Relaxed structures from a DFT study of Rh on Ir's site at the 1/2⟨110⟩ 60° dislocation in Ir (Fm-3m)

They can include metastable forms and reference structures, such as a clean host or a free molecule. Learned potentials proposed many of the starting structures, and made any amorphous part.

The defect in the dipole's cell (Ir629Rh), relaxed in PBEsol with the first 420 atoms held:
630
Lattice="41.2196 0 -0.6772 1.2199 26.5685 0.7014 0 0 8.1259" pbc="T T T"
Ir 24.336 1.26 -0.314
Ir 35.643 3.057 -0.193
Ir 30.854 3.17 -0.224
Ir 26.027 3.374 -0.24
Ir 32.51 5.323 -0.163
Ir 27.737 5.492 -0.171
Ir 22.82 5.698 -0.175
Ir 40.429 3.069 -0.131
Ir 37.247 5.254 -0.142
Ir 34.148 7.5 -0.118
Ir 38.822 7.468 -0.115
Ir 29.502 7.641 -0.119
Ir 24.94 7.872 -0.109
Ir 20.484 8.04 -0.073
Ir 26.536 10.019 -0.053
Ir 16.011 7.983 0.024
Ir 21.998 10.23 -0.01
Ir 23.564 12.403 0.025
Ir 17.475 10.246 0.074
Ir 19.005 12.484 0.07
Ir 15.953 14.682 0.139
Ir 20.551 14.695 0.09
Ir 22.118 16.889 0.12
Ir 12.946 10.178 0.213
Ir 14.444 12.432 0.158
Ir 11.351 14.57 0.23
Ir 23.715 19.074 0.159
Ir 11.497 7.925 0.259
Ir 9.859 12.287 0.304
Ir 23.893 25.694 0.313
Ir 8.376 9.992 0.387
Ir 5.27 12.09 0.448
Ir 6.76 14.384 0.36
Ir 2.274 7.549 0.544
Ir 6.922 7.704 0.468
Ir 3.773 9.811 0.503
Ir 2.463 0.949 0.604
Ir 3.997 3.19 0.607
Ir 0.762 5.301 0.563
Ir 5.506 5.436 0.586
Ir 7.292 1.122 0.678
Ir 8.803 3.365 0.669
Ir 10.305 5.602 0.677
Ir 12.145 1.304 0.775
Ir 17.028 1.386 0.948
Ir 13.699 3.519 0.879
Ir 21.9 1.357 1.022
Ir 18.641 3.585 1.041
Ir 26.766 1.15 1.052
Ir 33.252 3.097 1.143
Ir 28.447 3.265 1.122
Ir 23.597 3.489 1.104
Ir 15.245 5.711 1.092
Ir 38.034 3.048 1.187
Ir 34.88 5.274 1.2
Ir 39.614 5.263 1.228
Ir 30.131 5.398 1.186
Ir 25.317 5.599 1.183
Ir 20.22 5.746 1.175
Ir 36.484 7.469 1.239
Ir 41.159 7.496 1.235
Ir 31.819 7.558 1.235
Ir 27.206 7.746 1.238
Ir 18.258 8.008 1.315
Ir 22.705 7.995 1.259
Ir 24.265 10.141 1.319
Ir 19.733 10.259 1.379
Ir 25.842 12.299 1.363
Ir 21.284 12.469 1.398
Ir 22.851 14.649 1.43
Ir 5.482 23.209 1.39
Ir 6.988 25.452 1.382
Ir 13.752 7.978 1.495
Ir 15.216 10.219 1.49
Ir 16.726 12.467 1.462
Ir 13.652 14.636 1.533
Ir 18.251 14.704 1.465
Ir 15.171 16.891 1.512
Ir 19.802 16.921 1.481
Ir 12.038 19.034 1.535
Ir 16.707 19.131 1.51
Ir 21.382 19.122 1.511
Ir 8.789 21.141 1.481
Ir 13.537 21.285 1.504
Ir 18.272 21.353 1.531
Ir 10.291 23.387 1.456
Ir 15.081 23.522 1.514
Ir 11.82 25.629 1.454
Ir 12.154 12.372 1.579
Ir 9.054 14.484 1.645
Ir 10.546 16.768 1.584
Ir 7.398 18.868 1.626
Ir 23.007 21.306 1.554
Ir 24.653 23.467 1.613
Ir 19.867 23.557 1.579
Ir 16.652 25.742 1.564
Ir 21.483 25.749 1.647
Ir 9.222 7.81 1.74
Ir 10.664 10.097 1.656
Ir 7.565 12.187 1.735
Ir 5.95 16.577 1.71
Ir 26.309 25.604 1.682
Ir 6.079 9.893 1.807
Ir 4.466 14.286 1.794
Ir 0.049 0.886 1.904
Ir 1.602 3.119 1.934
Ir 3.131 5.362 1.928
Ir 4.603 7.618 1.871
Ir 1.461 9.747 1.895
Ir 2.972 12.011 1.86
Ir 4.875 1.031 1.997
Ir 6.399 3.274 1.99
Ir 7.892 5.521 1.958
Ir 9.719 1.218 2.072
Ir 11.224 3.461 2.081
Ir 14.583 1.353 2.225
Ir 19.468 1.397 2.347
Ir 16.165 3.555 2.34
Ir 12.782 5.647 2.277
Ir 24.336 1.26 2.395
Ir 21.138 3.581 2.435
Ir 35.643 3.057 2.515
Ir 30.854 3.17 2.485
Ir 26.027 3.374 2.469
Ir 32.51 5.323 2.546
Ir 27.737 5.492 2.538
Ir 17.706 5.741 2.507
Ir 22.82 5.698 2.534
Ir 40.429 3.069 2.577
Ir 37.247 5.254 2.567
Ir 34.148 7.5 2.59
Ir 38.822 7.468 2.594
Ir 29.502 7.641 2.589
Ir 24.94 7.872 2.6
Ir 20.484 8.04 2.636
Ir 16.011 7.983 2.732
Ir 26.536 10.019 2.656
Ir 21.998 10.23 2.698
Ir 23.564 12.403 2.733
Ir 4.559 25.355 2.693
Ir 17.475 10.246 2.783
Ir 19.005 12.484 2.778
Ir 15.953 14.682 2.848
Ir 20.551 14.695 2.799
Ir 17.486 16.921 2.847
Ir 22.118 16.889 2.828
Ir 6.395 21.055 2.807
Ir 11.166 21.22 2.848
Ir 7.888 23.301 2.78
Ir 12.688 23.464 2.837
Ir 9.407 25.544 2.772
Ir 12.946 10.178 2.922
Ir 14.444 12.432 2.867
Ir 11.351 14.57 2.938
Ir 12.857 16.839 2.896
Ir 9.711 18.96 2.923
Ir 14.371 19.093 2.871
Ir 19.045 19.142 2.863
Ir 23.715 19.074 2.867
Ir 15.905 21.333 2.87
Ir 20.639 21.343 2.898
Ir 17.475 23.554 2.904
Ir 14.233 25.7 2.857
Ir 11.497 7.925 2.968
Ir 9.859 12.287 3.013
Ir 8.244 16.68 2.993
Ir 22.258 23.529 2.953
Ir 23.893 25.694 3.022
Ir 19.07 25.762 2.969
Ir 8.376 9.992 3.096
Ir 6.76 14.384 3.069
Ir 5.106 18.754 3.079
Ir 6.922 7.704 3.177
Ir 3.773 9.811 3.212
Ir 5.27 12.09 3.156
Ir 2.463 0.949 3.312
Ir 3.997 3.19 3.316
Ir 0.762 5.301 3.272
Ir 5.506 5.436 3.295
Ir 2.274 7.549 3.253
Ir 7.292 1.122 3.386
Ir 8.803 3.365 3.377
Ir 10.305 5.602 3.386
Ir 12.145 1.304 3.484
Ir 13.699 3.519 3.587
Ir 17.028 1.386 3.657
Ir 21.9 1.357 3.731
Ir 18.641 3.585 3.749
Ir 26.766 1.15 3.761
Ir 28.447 3.265 3.831
Ir 23.597 3.489 3.813
Ir 15.245 5.711 3.801
Ir 38.034 3.048 3.895
Ir 33.252 3.097 3.852
Ir 34.88 5.274 3.908
Ir 39.614 5.263 3.937
Ir 30.131 5.398 3.894
Ir 25.317 5.599 3.892
Ir 20.22 5.746 3.883
Ir 36.484 7.469 3.947
Ir 41.159 7.496 3.944
Ir 31.819 7.558 3.943
Ir 27.206 7.746 3.947
Ir 18.258 8.008 4.023
Ir 22.705 7.995 3.968
Ir 24.265 10.141 4.028
Ir 19.733 10.259 4.088
Ir 25.842 12.299 4.071
Ir 21.284 12.469 4.106
Ir 22.851 14.649 4.139
Ir 5.482 23.209 4.098
Ir 6.988 25.452 4.091
Ir 13.752 7.978 4.203
Ir 15.216 10.219 4.199
Ir 16.726 12.467 4.17
Ir 13.652 14.636 4.241
Ir 18.251 14.704 4.174
Ir 15.171 16.891 4.221
Ir 19.802 16.921 4.19
Ir 12.038 19.034 4.244
Ir 16.707 19.132 4.218
Ir 21.382 19.122 4.219
Ir 8.789 21.141 4.19
Ir 13.537 21.285 4.213
Ir 18.272 21.353 4.239
Ir 10.291 23.387 4.164
Ir 15.081 23.522 4.222
Ir 11.82 25.629 4.163
Ir 12.154 12.372 4.288
Ir 10.546 16.768 4.292
Ir 7.398 18.868 4.335
Ir 23.007 21.306 4.263
Ir 24.653 23.467 4.322
Ir 19.867 23.557 4.287
Ir 16.652 25.742 4.273
Ir 9.222 7.81 4.449
Ir 10.664 10.097 4.365
Ir 7.565 12.187 4.444
Ir 9.054 14.484 4.353
Ir 5.95 16.577 4.419
Ir 26.309 25.604 4.39
Ir 21.483 25.749 4.355
Ir 6.079 9.893 4.516
Ir 4.466 14.286 4.503
Ir 0.049 0.886 4.613
Ir 1.602 3.119 4.642
Ir 3.131 5.362 4.637
Ir 4.603 7.618 4.579
Ir 1.461 9.747 4.604
Ir 2.972 12.011 4.569
Ir 4.875 1.031 4.705
Ir 6.399 3.274 4.699
Ir 7.892 5.521 4.667
Ir 9.719 1.218 4.78
Ir 11.224 3.461 4.79
Ir 14.583 1.353 4.933
Ir 16.165 3.555 5.048
Ir 12.782 5.647 4.985
Ir 24.336 1.26 5.103
Ir 19.468 1.397 5.056
Ir 21.138 3.581 5.144
Ir 35.643 3.057 5.224
Ir 30.854 3.17 5.194
Ir 26.027 3.374 5.178
Ir 27.737 5.492 5.246
Ir 17.706 5.741 5.216
Ir 22.82 5.698 5.243
Ir 40.429 3.069 5.286
Ir 32.51 5.323 5.254
Ir 37.247 5.254 5.275
Ir 34.148 7.5 5.299
Ir 38.822 7.468 5.302
Ir 29.502 7.641 5.298
Ir 24.94 7.872 5.308
Ir 20.484 8.04 5.344
Ir 16.011 7.983 5.441
Ir 26.536 10.019 5.365
Ir 21.998 10.23 5.407
Ir 23.564 12.403 5.442
Ir 4.559 25.355 5.402
Ir 17.475 10.246 5.492
Ir 19.005 12.484 5.487
Ir 20.551 14.695 5.508
Ir 22.118 16.889 5.537
Ir 6.395 21.055 5.516
Ir 7.888 23.301 5.489
Ir 12.688 23.464 5.546
Ir 9.407 25.544 5.481
Ir 12.946 10.178 5.63
Ir 14.444 12.432 5.576
Ir 11.351 14.57 5.647
Ir 15.953 14.682 5.556
Ir 12.857 16.839 5.605
Ir 17.486 16.921 5.556
Ir 9.711 18.96 5.631
Ir 14.371 19.093 5.58
Ir 19.045 19.142 5.572
Ir 23.715 19.074 5.576
Ir 11.166 21.22 5.557
Ir 15.905 21.333 5.579
Ir 20.639 21.343 5.607
Ir 17.475 23.554 5.613
Ir 14.233 25.7 5.565
Ir 11.497 7.925 5.676
Ir 9.859 12.287 5.722
Ir 8.244 16.68 5.702
Ir 22.258 23.529 5.662
Ir 23.893 25.694 5.73
Ir 19.07 25.762 5.678
Ir 8.376 9.992 5.804
Ir 6.76 14.384 5.778
Ir 5.106 18.754 5.788
Ir 6.922 7.704 5.885
Ir 3.773 9.811 5.921
Ir 5.27 12.09 5.865
Ir 2.463 0.949 6.021
Ir 3.997 3.19 6.024
Ir 0.762 5.301 5.981
Ir 5.506 5.436 6.003
Ir 2.274 7.549 5.961
Ir 7.292 1.122 6.095
Ir 8.803 3.365 6.086
Ir 10.305 5.602 6.094
Ir 12.145 1.304 6.192
Ir 13.699 3.519 6.296
Ir 17.028 1.386 6.366
Ir 21.9 1.357 6.439
Ir 26.766 1.15 6.47
Ir 28.447 3.265 6.539
Ir 23.597 3.489 6.521
Ir 18.641 3.585 6.458
Ir 15.245 5.711 6.509
Ir 38.034 3.048 6.604
Ir 33.252 3.097 6.561
Ir 34.88 5.274 6.617
Ir 39.614 5.263 6.645
Ir 30.131 5.398 6.603
Ir 25.317 5.599 6.6
Ir 20.22 5.746 6.592
Ir 36.484 7.469 6.656
Ir 41.159 7.496 6.652
Ir 31.819 7.558 6.652
Ir 27.206 7.746 6.655
Ir 18.258 8.008 6.732
Ir 22.705 7.995 6.677
Ir 24.265 10.141 6.737
Ir 19.733 10.259 6.796
Ir 25.842 12.299 6.78
Ir 21.284 12.469 6.815
Ir 22.851 14.649 6.848
Ir 5.482 23.209 6.807
Ir 6.988 25.452 6.799
Ir 13.752 7.978 6.912
Ir 15.216 10.219 6.908
Ir 16.726 12.467 6.879
Ir 18.251 14.704 6.882
Ir 15.171 16.891 6.929
Ir 19.802 16.921 6.899
Ir 16.707 19.132 6.927
Ir 21.382 19.122 6.928
Ir 8.789 21.141 6.899
Ir 13.537 21.285 6.922
Ir 18.272 21.353 6.948
Ir 10.291 23.387 6.873
Ir 15.081 23.522 6.931
Ir 11.82 25.629 6.871
Ir 12.154 12.372 6.997
Ir 13.652 14.636 6.95
Ir 10.546 16.768 7.001
Ir 7.398 18.868 7.043
Ir 12.038 19.034 6.952
Ir 23.007 21.306 6.971
Ir 24.653 23.467 7.03
Ir 19.867 23.557 6.996
Ir 16.652 25.742 6.982
Ir 10.664 10.097 7.074
Ir 9.054 14.484 7.062
Ir 5.95 16.577 7.128
Ir 26.309 25.604 7.099
Ir 21.483 25.749 7.064
Ir 9.222 7.81 7.158
Ir 6.079 9.893 7.224
Ir 7.565 12.187 7.153
Ir 4.466 14.286 7.211
Ir 0.049 0.886 7.322
Ir 3.131 5.362 7.346
Ir 4.603 7.618 7.288
Ir 1.461 9.747 7.313
Ir 2.972 12.011 7.277
Ir 4.875 1.031 7.414
Ir 1.602 3.119 7.351
Ir 6.399 3.274 7.407
Ir 7.892 5.521 7.376
Ir 9.719 1.218 7.489
Ir 11.224 3.461 7.498
Ir 14.583 1.353 7.642
Ir 12.782 5.647 7.694
Ir 19.468 1.397 7.765
Ir 16.165 3.555 7.757
Ir 21.138 3.581 7.852
Ir 17.706 5.741 7.925
Ir 4.559 25.355 8.11
Ir 6.395 21.055 8.225
Ir 7.888 23.301 8.198
Ir 9.407 25.544 8.19
Ir 12.857 16.839 8.313
Ir 17.486 16.921 8.265
Ir 9.711 18.96 8.34
Ir 14.371 19.093 8.289
Ir 19.045 19.142 8.28
Ir 11.166 21.22 8.266
Ir 15.905 21.333 8.287
Ir 20.639 21.343 8.316
Ir 12.688 23.464 8.254
Ir 17.475 23.554 8.321
Ir 14.233 25.7 8.274
Ir 8.244 16.68 8.411
Ir 22.258 23.529 8.371
Ir 19.07 25.762 8.387
Ir 5.106 18.754 8.497
Ir 34.02 0.874 -0.261
Ir 29.19 1.04 -0.292
Ir 38.848 0.854 -0.191
Ir 35.734 9.694 -0.085
Ir 40.366 9.702 -0.111
Ir 31.114 9.81 -0.073
Ir 37.292 11.902 -0.064
Ir 38.823 14.132 -0.053
Ir 40.339 16.377 -0.075
Ir 41.803 18.627 -0.056
Ir 32.692 11.982 -0.033
Ir 28.119 12.183 -0.007
Ir 34.265 14.157 0.002
Ir 29.71 14.351 0.036
Ir 35.821 16.353 0.027
Ir 25.146 14.57 0.064
Ir 31.29 16.511 0.081
Ir 26.728 16.741 0.107
Ir 32.872 18.647 0.141
Ir 37.301 18.583 0.094
Ir 28.343 18.903 0.157
Ir 35.21 20.876 0.221
Ir 30.179 21.048 0.211
Ir 25.383 21.24 0.206
Ir 40.237 20.882 0.269
Ir 36.829 23.016 0.338
Ir 31.899 23.157 0.286
Ir 27.056 23.379 0.269
Ir 28.732 25.497 0.338
Ir 3.663 16.477 0.445
Ir 38.462 25.213 0.426
Ir 33.595 25.282 0.365
Ir 2.171 14.211 0.516
Ir 41.778 23.072 0.464
Ir 0.671 11.952 0.553
Ir 36.432 0.846 1.12
Ir 31.609 0.943 1.075
Ir 33.421 9.737 1.276
Ir 38.051 9.682 1.259
Ir 28.818 9.904 1.289
Ir 34.992 11.925 1.308
Ir 39.59 11.914 1.265
Ir 30.402 12.075 1.334
Ir 36.544 14.125 1.334
Ir 41.103 14.16 1.254
Ir 38.077 16.358 1.338
Ir 3.972 20.985 1.345
Ir 2.131 25.277 1.272
Ir 31.987 14.24 1.375
Ir 27.432 14.467 1.405
Ir 33.557 16.397 1.412
Ir 39.543 18.621 1.398
Ir 29.016 16.633 1.451
Ir 24.428 16.828 1.468
Rh 35.087 18.578 1.478
Ir 30.624 18.785 1.505
Ir 26.037 19 1.513
Ir 32.656 20.933 1.566
Ir 37.756 20.854 1.583
Ir 27.771 21.151 1.564
Ir 29.472 23.273 1.63
Ir 39.313 23.037 1.738
Ir 34.343 23.051 1.658
Ir 36.027 25.22 1.744
Ir 31.16 25.385 1.703
Ir 40.907 25.24 1.845
Ir 1.384 16.41 1.886
Ir 2.838 18.653 1.851
Ir 34.02 0.874 2.447
Ir 29.19 1.04 2.416
Ir 1.478 20.936 2.422
Ir 38.849 0.854 2.517
Ir 35.734 9.694 2.624
Ir 40.366 9.702 2.598
Ir 31.114 9.81 2.636
Ir 37.292 11.902 2.644
Ir 40.339 16.377 2.633
Ir 32.692 11.982 2.676
Ir 28.118 12.182 2.702
Ir 38.823 14.132 2.654
Ir 34.265 14.156 2.712
Ir 29.71 14.351 2.745
Ir 35.819 16.355 2.736
Ir 41.803 18.627 2.652
Ir 3.046 23.114 2.666
Ir 25.146 14.57 2.772
Ir 31.291 16.511 2.789
Ir 26.728 16.741 2.816
Ir 32.869 18.647 2.847
Ir 37.302 18.58 2.798
Ir 28.343 18.902 2.865
Ir 35.221 20.879 2.931
Ir 30.18 21.048 2.919
Ir 25.383 21.24 2.915
Ir 40.238 20.882 2.979
Ir 36.834 23.019 3.047
Ir 31.899 23.157 2.993
Ir 27.057 23.379 2.977
Ir 28.732 25.497 3.047
Ir 38.463 25.214 3.135
Ir 33.595 25.282 3.073
Ir 2.171 14.211 3.225
Ir 3.664 16.477 3.154
Ir 41.779 23.073 3.173
Ir 0.671 11.952 3.262
Ir 36.432 0.846 3.828
Ir 31.608 0.943 3.783
Ir 33.421 9.737 3.984
Ir 38.051 9.683 3.968
Ir 28.818 9.905 3.998
Ir 34.992 11.924 4.017
Ir 39.59 11.914 3.974
Ir 30.401 12.073 4.043
Ir 36.545 14.127 4.041
Ir 41.103 14.16 3.963
Ir 38.081 16.355 4.046
Ir 2.131 25.277 3.981
Ir 31.986 14.239 4.084
Ir 27.432 14.467 4.114
Ir 33.559 16.406 4.118
Ir 39.544 18.618 4.102
Ir 3.972 20.985 4.054
Ir 29.015 16.632 4.16
Ir 24.428 16.828 4.177
Ir 35.086 18.578 4.196
Ir 30.623 18.784 4.211
Ir 26.038 19 4.222
Ir 32.642 20.938 4.274
Ir 37.765 20.858 4.291
Ir 27.771 21.151 4.273
Ir 29.472 23.273 4.339
Ir 39.315 23.04 4.447
Ir 34.342 23.052 4.365
Ir 31.16 25.385 4.412
Ir 36.027 25.219 4.453
Ir 1.384 16.411 4.595
Ir 2.838 18.653 4.559
Ir 40.907 25.24 4.553
Ir 29.191 1.04 5.125
Ir 1.477 20.936 5.13
Ir 34.02 0.874 5.156
Ir 38.849 0.854 5.226
Ir 35.735 9.694 5.332
Ir 40.366 9.702 5.307
Ir 31.114 9.809 5.344
Ir 40.339 16.378 5.342
Ir 37.291 11.905 5.353
Ir 32.693 11.983 5.385
Ir 28.118 12.183 5.41
Ir 38.824 14.132 5.363
Ir 34.265 14.157 5.42
Ir 35.822 16.352 5.444
Ir 41.8 18.627 5.362
Ir 3.046 23.114 5.375
Ir 29.71 14.351 5.454
Ir 25.146 14.57 5.481
Ir 31.289 16.509 5.498
Ir 26.728 16.741 5.525
Ir 37.311 18.58 5.507
Ir 32.861 18.65 5.558
Ir 28.346 18.903 5.574
Ir 35.22 20.878 5.64
Ir 30.179 21.047 5.628
Ir 25.383 21.24 5.624
Ir 40.237 20.881 5.687
Ir 31.899 23.157 5.703
Ir 27.057 23.379 5.686
Ir 36.834 23.018 5.756
Ir 38.463 25.214 5.844
Ir 33.595 25.281 5.782
Ir 28.732 25.497 5.755
Ir 2.171 14.211 5.933
Ir 3.663 16.477 5.862
Ir 41.778 23.072 5.882
Ir 0.67 11.952 5.97
Ir 36.432 0.846 6.537
Ir 31.608 0.943 6.492
Ir 33.421 9.737 6.693
Ir 38.051 9.682 6.677
Ir 28.818 9.905 6.707
Ir 34.992 11.924 6.726
Ir 39.59 11.914 6.682
Ir 41.103 14.16 6.672
Ir 2.131 25.277 6.689
Ir 30.401 12.073 6.751
Ir 36.545 14.125 6.752
Ir 31.986 14.239 6.792
Ir 27.432 14.467 6.823
Ir 33.558 16.405 6.833
Ir 38.082 16.355 6.755
Ir 39.543 18.62 6.819
Ir 3.971 20.985 6.762
Ir 29.015 16.632 6.869
Ir 24.428 16.828 6.886
Ir 35.088 18.57 6.88
Ir 30.624 18.785 6.927
Ir 26.038 19 6.931
Ir 32.645 20.939 6.984
Ir 37.764 20.858 7.001
Ir 27.771 21.152 6.981
Ir 29.472 23.273 7.048
Ir 34.345 23.053 7.075
Ir 31.16 25.385 7.12
Ir 39.315 23.039 7.155
Ir 36.027 25.219 7.161
Ir 1.384 16.411 7.303
Ir 2.838 18.653 7.268
Ir 40.907 25.24 7.262
Ir 1.478 20.936 7.839
Ir 3.046 23.114 8.084
